Relaxed surfaces of Ga2Ca11O36Li2Mg21 (P3m1)

Miller indices refer to the conventional cell with roughly a = 6.2 Å, c = 22.8 Å. A slab's termination, or an adsorbate's site, needn't be the most stable one. Unless it was free, the lattice is the bulk crystal's, which may come from another functional.

A (10-11) slab (22 Ca, 4 Ga, 4 Li, 42 Mg and 72 O atoms), relaxed in r2SCAN with the first 52 atoms held:
144
Lattice="6.2205 0 0 3.1103 23.4515 0 0 0 25.5061" pbc="T T F"
Ca 1.56 6.701 10.963
Ca 4.661 6.701 10.963
O 3.11 18.541 10.97
O 6.221 18.533 10.991
Mg 3.11 11.935 11.279
Mg 6.221 11.896 11.264
O 1.716 0.2 11.372
O 4.505 0.2 11.372
O 3.11 5.188 11.543
O 6.221 5.167 11.526
Mg 4.648 17.261 11.623
Mg 7.793 17.261 11.623
O 1.496 10.428 11.881
O 4.725 10.428 11.881
Ca 3.11 22.21 11.858
Ga 6.221 22.209 11.858
Mg 1.536 3.704 12.092
Mg 4.684 3.704 12.092
O 3.11 15.814 12.194
O 6.221 15.802 12.188
O 4.831 20.79 12.348
O 7.61 20.79 12.348
Mg 3.11 9.117 12.456
Ga 6.221 9.1 12.454
O 3.11 2.454 12.731
O 6.221 2.448 12.755
Ca 4.668 14.267 12.753
Ca 7.773 14.267 12.753
O 1.504 7.823 13.045
O 4.716 7.823 13.045
Li 3.11 19.172 12.987
Mg 6.221 19.334 13.014
Mg 1.566 1.016 13.308
Mg 4.655 1.016 13.308
O 3.11 12.551 13.259
O 6.221 12.572 13.274
Ca 3.11 6.089 13.589
Ca 6.221 6.081 13.593
O 4.685 17.915 13.624
O 7.756 17.915 13.624
O 6.221 23.097 13.723
Mg 1.56 11.275 13.893
Mg 4.661 11.275 13.893
O 3.11 23.205 13.939
O 1.565 4.573 14.148
O 4.656 4.573 14.148
Mg 3.11 16.649 14.216
Mg 6.221 16.635 14.233
O 6.221 9.833 14.402
O 3.11 9.842 14.475
Ca 4.666 21.591 14.48
Ca 7.775 21.591 14.48
Ca 4.664 14.727 7.17
O 3.11 3.341 7.613
Ca 6.221 7.041 7.834
O 1.403 8.675 8.007
O 4.817 8.673 8.01
O 3.183 13.535 8.038
O 6.142 13.549 8.042
Ca 3.109 7.392 8.237
Mg 3.118 20.079 8.171
O 6.221 1.064 8.335
Mg 1.699 2.231 8.271
Mg 4.521 2.232 8.271
Li 6.228 20.124 8.321
O 7.769 19.086 8.444
O 4.689 19.1 8.481
Mg 7.769 12.368 8.705
O 3.11 0.87 8.756
Mg 4.662 12.271 8.822
O 1.51 5.693 8.923
O 4.711 5.693 8.923
O 4.663 16.35 9.075
Mg 3.091 17.633 9.139
Mg 6.237 17.704 9.074
Ca 4.642 22.961 9.224
Ca 7.801 22.963 9.223
Mg 3.11 4.456 9.282
O 3.106 11.064 9.448
O 6.224 11.085 9.421
O 7.763 16.502 9.576
Mg 6.221 4.481 9.658
O 3.108 21.281 9.653
Mg 4.707 9.647 9.774
Mg 1.521 9.681 9.757
O 6.226 21.321 9.834
Ca 3.07 14.76 9.936
Ca 6.249 14.778 9.945
O 1.537 3.012 10.13
O 4.684 3.012 10.129
O 3.113 8.297 10.478
Mg 4.71 19.909 10.511
Mg 7.737 19.905 10.511
O 6.22 8.369 10.692
O 7.775 13.243 10.677
O 4.659 13.251 10.707
Mg 3.11 1.691 10.787
Li 6.22 1.905 10.785
Mg 3.102 3.11 14.667
Mg 6.207 3.095 14.66
O 7.775 15.173 14.83
O 4.657 15.172 14.859
Mg 1.592 8.491 14.96
Mg 4.632 8.492 14.961
O 3.094 20.016 15.049
O 6.226 20.026 14.955
O 1.57 1.9 15.21
O 4.594 1.856 15.222
Li 3.028 0.519 15.525
Ca 3.132 13.679 15.567
Ca 6.193 13.693 15.561
Mg 7.7 18.698 15.611
O 3.114 7.175 15.7
Mg 4.701 18.725 15.679
O 6.22 7.081 15.837
O 4.66 11.89 15.896
O 3.12 17.328 16.113
O 6.194 17.318 16.113
O 7.774 11.971 16.175
Mg 0.223 0.19 16.266
Mg 3.125 10.689 16.328
Mg 6.204 10.756 16.273
Ca 1.597 5.373 16.352
Ca 4.62 5.369 16.364
O 5.087 22.734 16.4
O 6.219 3.979 16.682
Mg 7.772 16.156 16.694
O 8.315 22.15 16.681
Mg 4.66 16.056 16.798
O 3.113 3.729 16.92
O 1.596 9.271 16.978
O 4.637 9.283 16.987
Ga 2.966 20.536 16.967
Mg 1.429 2.548 17.089
Mg 4.814 2.508 17.071
Mg 6.224 8.23 17.377
O 4.552 19.873 17.43
Ga 3.112 8.012 17.544
O 3.029 14.856 17.497
O 6.296 14.856 17.498
O 7.761 19.524 17.474
Ca 6.276 21.198 17.458
O 6.241 1.46 17.752
Ca 7.772 13.789 18.46

A (10-11) slab (22 Ca, 4 Ga, 4 Li, 42 Mg and 72 O atoms), relaxed in r2SCAN with the first 52 atoms held:
144
Lattice="6.2205 0 0 3.1103 23.4515 0 0 0 25.5938" pbc="T T F"
Li 3.11 19.172 11.013
Mg 6.221 19.334 11.04
O 1.504 7.823 11.072
O 4.716 7.823 11.072
Mg 1.566 1.016 11.335
Mg 4.655 1.016 11.335
O 3.11 12.551 11.286
O 6.221 12.572 11.301
Ca 3.11 6.089 11.616
Ca 6.221 6.081 11.619
O 4.685 17.915 11.651
O 7.756 17.915 11.651
O 6.221 23.097 11.749
Mg 1.56 11.275 11.92
Mg 4.661 11.275 11.92
O 3.11 23.205 11.965
O 1.565 4.573 12.174
O 4.656 4.573 12.174
Mg 3.11 16.649 12.243
Mg 6.221 16.635 12.26
O 6.221 9.833 12.429
O 3.11 9.842 12.501
Ca 4.666 21.591 12.507
Ca 7.775 21.591 12.507
Mg 3.11 3.078 12.772
Mg 6.221 3.091 12.753
O 4.663 15.183 12.841
O 7.778 15.183 12.841
Mg 1.553 8.497 13.107
Mg 4.667 8.497 13.107
O 6.221 19.993 13.052
O 3.11 20.106 13.275
O 1.534 1.838 13.367
O 4.687 1.838 13.367
Ca 3.11 13.648 13.4
Ca 6.221 13.649 13.397
O 6.221 7.168 13.715
Mg 4.656 18.712 13.678
Mg 7.785 18.712 13.678
O 3.11 7.184 13.779
O 4.674 11.929 13.922
O 7.767 11.929 13.922
Mg 6.221 0.393 13.974
Li 3.11 0.532 13.994
Ca 1.55 5.464 14.233
Ca 4.67 5.464 14.233
O 6.221 17.303 14.24
O 3.11 17.296 14.261
Mg 3.11 10.658 14.534
Mg 6.221 10.698 14.548
O 4.505 22.414 14.641
O 7.936 22.414 14.641
O 4.687 16.037 7.533
Mg 3.114 3.893 7.879
Ca 3.151 14.74 7.902
Ca 6.185 14.682 7.893
O 3.137 20.555 7.86
Mg 1.566 9.57 8.125
Mg 4.649 9.566 8.12
O 6.261 21.187 8.24
O 1.651 2.881 8.318
O 4.572 2.874 8.32
Li 6.226 1.95 8.539
O 3.107 8.416 8.45
O 6.218 8.455 8.506
Mg 4.791 19.9 8.596
Mg 7.711 19.876 8.6
O 4.668 13.145 8.68
O 7.782 13.11 8.663
Ca 1.512 6.684 8.831
Ca 4.707 6.687 8.836
Mg 3.108 1.486 8.904
O 3.099 18.446 9.111
O 6.254 18.472 9.111
O 3.111 5.297 9.322
Mg 4.69 17.161 9.27
Mg 3.123 12.014 9.383
Mg 6.22 11.98 9.414
O 1.724 0.172 9.455
O 4.476 0.163 9.467
Ca 3.099 22.225 9.506
O 6.22 5.313 9.561
Mg 7.778 17.297 9.756
Ga 6.203 22.284 9.779
O 1.484 10.44 9.899
O 4.713 10.458 9.884
O 6.288 15.732 9.996
O 3.056 15.754 10.012
Mg 1.464 3.635 10.159
Mg 4.757 3.634 10.16
O 4.804 20.744 10.458
O 7.718 20.679 10.489
Mg 3.11 9.096 10.606
Ga 6.225 9.056 10.639
Ca 4.672 14.341 10.708
Ca 7.78 14.264 10.721
O 3.109 2.475 10.832
O 6.221 2.456 10.845
O 3.11 3.915 14.82
O 6.22 3.901 14.808
Mg 7.744 15.959 14.803
Mg 4.661 15.912 14.865
O 1.53 9.289 14.961
O 4.692 9.3 14.958
Ga 3.109 21.023 15.023
Ca 6.228 20.983 15.088
Mg 1.631 2.646 15.356
Mg 4.59 2.648 15.355
O 3.108 14.634 15.512
O 6.179 14.658 15.511
Mg 6.218 7.926 15.679
Ga 3.105 7.703 15.85
O 8.044 19.726 15.802
O 3.101 1.092 15.901
O 4.546 19.595 15.85
Li 6.17 17.936 16.043
O 6.214 1.128 16.131
Ca 4.652 12.861 16.15
Mg 3.132 18.086 16.098
O 1.62 6.49 16.214
O 4.595 6.493 16.213
Mg 4.713 23.355 16.403
Mg 7.714 23.361 16.392
O 3.109 11.38 16.532
O 6.202 11.378 16.516
Ca 7.757 12.985 16.506
O 7.775 17.022 16.684
O 4.583 16.722 16.908
Mg 1.577 9.918 16.966
Mg 4.641 9.911 16.983
Ca 3.108 4.851 17.125
Ca 6.218 5.229 17.115
O 3.107 8.755 17.327
Mg 2.881 15.638 17.294
Mg 6.366 15.711 17.279
O 6.251 21.949 17.256
O 3.156 21.991 17.263
O 1.459 3.476 17.377
O 4.757 3.476 17.376
O 6.222 8.867 17.415
Mg 6.218 2.383 17.626
Ca 4.678 20.61 17.837
Ca 7.838 20.619 17.824
O 7.707 14.58 18.073

A (10-10) slab (22 Ca, 4 Ga, 4 Li, 42 Mg and 72 O atoms), relaxed in r2SCAN with the first 48 atoms held:
144
Lattice="6.2205 0 0 0 22.8244 0 0 0 24.9674" pbc="T T F"
O 1.721 21.551 11.018
O 4.5 21.551 11.018
Mg 1.566 2.526 11.108
Mg 4.655 2.526 11.108
O 1.565 6.181 11.108
O 4.656 6.181 11.108
Mg 1.553 10.214 11.115
Mg 4.667 10.214 11.115
O 1.547 13.742 11.119
O 4.674 13.742 11.119
Mg 1.538 17.95 11.124
Mg 4.683 17.95 11.124
O 3.11 1.287 11.826
O 0 1.442 12.012
Mg 0 4.872 12.012
Mg 3.11 4.863 12.034
O 0 9.06 12.012
Mg 3.11 12.645 12.007
Mg 0 12.687 12.012
O 0 16.672 12.012
O 3.11 16.66 12.009
Li 0 20.123 12.012
Mg 3.11 20.287 12.001
O 3.11 9.09 12.07
O 1.534 3.792 12.897
O 4.687 3.792 12.897
Ca 1.55 7.521 12.907
Ca 4.67 7.521 12.907
O 1.614 11.359 12.944
O 4.606 11.359 12.944
Ca 1.558 15.295 12.911
Ca 4.663 15.295 12.911
O 1.574 19.045 12.921
O 4.646 19.045 12.921
Ca 1.555 22.82 12.91
Ca 4.665 22.82 12.91
Mg 0 2.526 13.819
Li 3.11 2.666 13.807
O 0 6.181 13.819
O 3.11 6.157 13.807
Mg 0 10.214 13.805
Ga 3.11 10.197 13.807
O 0 13.742 13.798
O 3.11 13.765 13.807
Mg 0 17.95 13.788
Mg 3.11 17.94 13.807
O 3.11 21.39 13.807
O 0 21.551 13.999
Ca 3.01 4.234 6.536
O 4.038 2.403 6.914
Ca 1.516 13.221 6.86
Ca 1.495 20.998 6.964
Ca 4.951 7.312 7.433
Ca 4.649 15.142 7.436
Ca 4.513 0.254 7.471
O 4.64 18.862 7.726
O 1.544 3.563 7.782
O 4.851 11.12 7.798
O 1.597 11.321 7.799
O 1.56 19.121 7.817
O 3.417 5.96 8.124
O 6.065 21.614 8.191
O 3.12 13.77 8.31
O 6.208 13.818 8.3
O 0.018 6.122 8.509
Mg 3.18 10.296 8.547
Mg 3.066 18.048 8.513
Mg 0.028 18.089 8.506
O 3.028 21.643 8.501
Mg 2.988 2.43 8.641
Ga 0.127 10.388 8.573
Li 0.26 2.547 8.656
O 4.658 16.5 9.115
Mg 4.637 20.346 9.117
Mg 1.444 4.868 9.237
O 4.622 8.863 9.158
Mg 4.696 12.65 9.226
O 1.473 9.15 9.274
O 1.556 16.764 9.288
O 4.484 1.254 9.435
O 1.684 1.278 9.493
Mg 4.744 4.966 9.46
Mg 1.652 12.619 9.485
Mg 1.608 20.232 9.548
Ca 3.026 7.426 9.938
Ca 0.057 15.312 10.096
Ca 3.057 15.313 10.113
Ca 0.013 22.79 10.121
O 3.158 3.807 10.215
Ca 0.02 7.568 10.183
Ga 3.077 22.817 10.211
O 6.188 3.764 10.251
O 0.032 11.4 10.266
O 3.145 11.398 10.272
O 0.002 19.101 10.268
O 3.114 19.055 10.304
Mg 1.562 4.902 14.549
Mg 4.604 4.868 14.573
Mg 1.576 12.658 14.583
Mg 4.645 12.657 14.58
Mg 1.544 20.291 14.592
Mg 4.684 20.293 14.591
O 1.656 9.012 14.746
O 4.56 9.012 14.747
O 1.529 1.259 14.758
O 1.508 16.604 14.803
O 4.721 16.602 14.807
O 4.808 1.217 14.852
O 3.111 11.438 15.234
O 3.036 3.845 15.284
O 0.001 19.145 15.315
O 0.001 11.415 15.495
O 3.118 19.108 15.537
O 6.214 3.726 15.626
Ca 3.106 7.415 15.817
Ga 0.034 22.745 15.767
Ca 3.118 22.785 15.772
Ca 6.22 7.621 15.923
Ca 0.003 15.309 15.855
Ca 3.114 15.296 15.97
Mg 1.628 2.423 16.361
O 1.463 21.383 16.425
O 4.787 21.407 16.448
Mg 4.859 2.323 16.509
Mg 1.541 10.173 16.459
Mg 4.674 10.173 16.457
Mg 1.658 17.928 16.465
Mg 4.576 17.927 16.463
O 4.635 5.965 16.62
O 1.563 13.574 16.581
O 4.659 13.573 16.58
O 1.592 5.968 16.662
Li 3.122 20.451 16.878
Mg 3.14 4.663 17.037
Mg 0.001 5.009 17.042
Mg 0.001 12.605 17.026
Mg 0.008 20.201 17.035
O 0.174 1.252 17.094
Mg 3.11 12.445 17.053
O 6.217 9.304 17.22
O 3.116 16.93 17.278
O 3.247 2.796 17.58
O 3.107 10.601 17.606
O 0.007 18.287 17.565
